Relaxed surfaces of NiTe7Hf16Ag8 (P4mm)

Miller indices refer to the conventional cell with roughly a = 7.2 Å, c = 14.0 Å. A slab's termination, or an adsorbate's site, needn't be the most stable one. Unless it was free, the lattice is the bulk crystal's, which may come from another functional.

A (001) slab (8 Ag, 16 Hf, 1 Ni and 7 Te atoms), relaxed in r2SCAN with the first 16 atoms held:
32
Lattice="7.1606 0 0 0 7.1606 0 0 0 25.8085" pbc="T T F"
Te 1.789 1.789 6.246
Te 5.371 1.789 6.246
Te 1.789 5.371 6.246
Te 5.371 5.371 6.246
Hf 3.58 3.58 7.646
Hf 0 0 7.652
Hf 3.58 0 7.651
Hf 0 3.58 7.651
Hf 1.794 1.794 9.417
Hf 5.367 1.794 9.417
Hf 1.794 5.367 9.417
Hf 5.367 5.367 9.417
Ag 0 0 10.88
Ag 3.58 0 10.897
Ag 0 3.58 10.897
Ag 3.58 3.58 10.9
Ag 1.802 1.802 12.367
Ag 5.358 1.802 12.367
Ag 1.802 5.358 12.367
Ag 5.358 5.358 12.367
Hf 0 0 13.814
Hf 3.58 0 13.865
Hf 0 3.58 13.865
Hf 3.58 3.58 13.896
Hf 1.736 1.736 15.632
Hf 5.425 1.736 15.632
Hf 1.736 5.425 15.632
Hf 5.425 5.425 15.632
Ni 0 0 16.64
Te 3.58 3.58 16.963
Te 3.58 0 17.08
Te 0 3.58 17.08

A (001) slab with H added as an adsorbate (8 Ag, 1 H, 16 Hf, 1 Ni and 7 Te atoms), relaxed in r2SCAN with the first 16 atoms held:
33
Lattice="7.1606 0 0 0 7.1606 0 0 0 25.8085" pbc="T T F"
Te 1.789 1.789 6.246
Te 5.371 1.789 6.246
Te 1.789 5.371 6.246
Te 5.371 5.371 6.246
Hf 3.58 3.58 7.646
Hf 0 0 7.652
Hf 3.58 0 7.651
Hf 0 3.58 7.651
Hf 1.794 1.794 9.417
Hf 5.367 1.794 9.417
Hf 1.794 5.367 9.417
Hf 5.367 5.367 9.417
Ag 0 0 10.88
Ag 3.58 0 10.897
Ag 0 3.58 10.897
Ag 3.58 3.58 10.9
Ag 1.803 1.803 12.381
Ag 5.354 1.8 12.369
Ag 1.8 5.354 12.369
Ag 5.362 5.362 12.356
Hf 7.15 7.15 13.825
Hf 3.61 3.61 13.9
Hf 7.128 3.6 13.858
Hf 3.6 7.128 13.858
Hf 1.771 1.771 15.537
Hf 5.4 1.71 15.638
Hf 1.71 5.4 15.638
Hf 5.461 5.461 15.786
Ni 0.028 0.028 16.612
Te 3.591 3.591 16.982
Te 3.421 0.027 17.062
Te 0.027 3.421 17.062
H 6.292 6.292 17.528

A (001) slab with H added as an adsorbate (8 Ag, 1 H, 16 Hf, 1 Ni and 7 Te atoms), relaxed in r2SCAN with the first 16 atoms held:
33
Lattice="7.1606 0 0 0 7.1606 0 0 0 25.8085" pbc="T T F"
Te 1.789 1.789 6.246
Te 5.371 1.789 6.246
Te 1.789 5.371 6.246
Te 5.371 5.371 6.246
Hf 3.58 3.58 7.646
Hf 0 0 7.652
Hf 3.58 0 7.651
Hf 0 3.58 7.651
Hf 1.794 1.794 9.417
Hf 5.367 1.794 9.417
Hf 1.794 5.367 9.417
Hf 5.367 5.367 9.417
Ag 0 0 10.88
Ag 3.58 0 10.897
Ag 0 3.58 10.897
Ag 3.58 3.58 10.9
Ag 1.798 1.804 12.357
Ag 5.362 1.804 12.357
Ag 1.814 5.357 12.38
Ag 5.347 5.357 12.38
Hf 0 0.012 13.813
Hf 3.58 0.059 13.864
Hf 0 3.547 13.858
Hf 3.58 3.524 13.909
Hf 1.776 5.411 15.557
Hf 5.385 5.411 15.557
Hf 1.663 1.751 15.745
Hf 5.498 1.751 15.745
Ni 0 7.114 16.541
Te 3.58 3.563 16.992
Te 3.58 7.134 17.049
Te 0 3.851 17.081
H 0 1.183 17.451

A (001) slab with H added as an adsorbate (8 Ag, 1 H, 16 Hf, 1 Ni and 7 Te atoms), relaxed in r2SCAN with the first 16 atoms held:
33
Lattice="7.1606 0 0 0 7.1606 0 0 0 25.8085" pbc="T T F"
Te 1.789 1.789 6.246
Te 5.371 1.789 6.246
Te 1.789 5.371 6.246
Te 5.371 5.371 6.246
Hf 3.58 3.58 7.646
Hf 0 0 7.652
Hf 3.58 0 7.651
Hf 0 3.58 7.651
Hf 1.794 1.794 9.417
Hf 5.367 1.794 9.417
Hf 1.794 5.367 9.417
Hf 5.367 5.367 9.417
Ag 0 0 10.88
Ag 3.58 0 10.897
Ag 0 3.58 10.897
Ag 3.58 3.58 10.9
Ag 1.812 1.812 12.367
Ag 5.348 1.812 12.367
Ag 1.812 5.348 12.367
Ag 5.348 5.348 12.367
Hf 0 0 13.773
Hf 3.58 0 13.859
Hf 0 3.58 13.859
Hf 3.58 3.58 13.904
Hf 1.71 1.71 15.649
Hf 5.451 1.71 15.649
Hf 1.71 5.451 15.649
Hf 5.451 5.451 15.649
Ni 0 0 16.732
Te 3.58 3.58 16.948
Te 3.58 0 17.074
Te 0 3.58 17.074
H 0 0 18.234

A (001) slab with H added as an adsorbate (8 Ag, 1 H, 16 Hf, 1 Ni and 7 Te atoms), relaxed in r2SCAN with the first 16 atoms held:
33
Lattice="7.1606 0 0 0 7.1606 0 0 0 25.8085" pbc="T T F"
Te 1.789 1.789 6.246
Te 5.371 1.789 6.246
Te 1.789 5.371 6.246
Te 5.371 5.371 6.246
Hf 3.58 3.58 7.646
Hf 0 0 7.652
Hf 3.58 0 7.651
Hf 0 3.58 7.651
Hf 1.794 1.794 9.417
Hf 5.367 1.794 9.417
Hf 1.794 5.367 9.417
Hf 5.367 5.367 9.417
Ag 0 0 10.88
Ag 3.58 0 10.897
Ag 0 3.58 10.897
Ag 3.58 3.58 10.9
Ag 1.807 1.797 12.362
Ag 5.355 1.788 12.359
Ag 1.807 5.364 12.362
Ag 5.355 5.373 12.359
Hf 0.004 0 13.825
Hf 7.105 3.58 13.838
Hf 3.577 0 13.873
Hf 3.641 3.58 13.891
H 1.77 3.58 14.709
Hf 5.425 1.746 15.638
Hf 5.425 5.415 15.638
Hf 1.74 1.708 15.66
Hf 1.74 5.453 15.66
Ni 7.156 0 16.605
Te 3.581 3.58 17.008
Te 3.614 0 17.093
Te 7.157 3.58 17.118

A (001) slab with Cl added as an adsorbate (8 Ag, 1 Cl, 16 Hf, 1 Ni and 7 Te atoms), relaxed in r2SCAN with the first 16 atoms held:
33
Lattice="7.1606 0 0 0 7.1606 0 0 0 25.8085" pbc="T T F"
Te 1.789 1.789 6.246
Te 5.371 1.789 6.246
Te 1.789 5.371 6.246
Te 5.371 5.371 6.246
Hf 3.58 3.58 7.646
Hf 0 0 7.652
Hf 3.58 0 7.651
Hf 0 3.58 7.651
Hf 1.794 1.794 9.417
Hf 5.367 1.794 9.417
Hf 1.794 5.367 9.417
Hf 5.367 5.367 9.417
Ag 0 0 10.88
Ag 3.58 0 10.897
Ag 0 3.58 10.897
Ag 3.58 3.58 10.9
Ag 1.805 1.805 12.366
Ag 5.357 1.805 12.367
Ag 1.805 5.357 12.367
Ag 5.356 5.356 12.368
Hf 0.001 0.001 13.804
Hf 3.58 0.002 13.853
Hf 0.002 3.58 13.853
Hf 3.579 3.579 13.894
Hf 1.718 1.718 15.644
Hf 5.444 1.72 15.639
Hf 1.72 5.444 15.639
Hf 5.442 5.442 15.634
Ni 0.001 0.001 16.762
Te 3.58 3.58 16.949
Te 3.588 0 17.046
Te 0 3.588 17.046
Cl 0.044 0.044 18.835
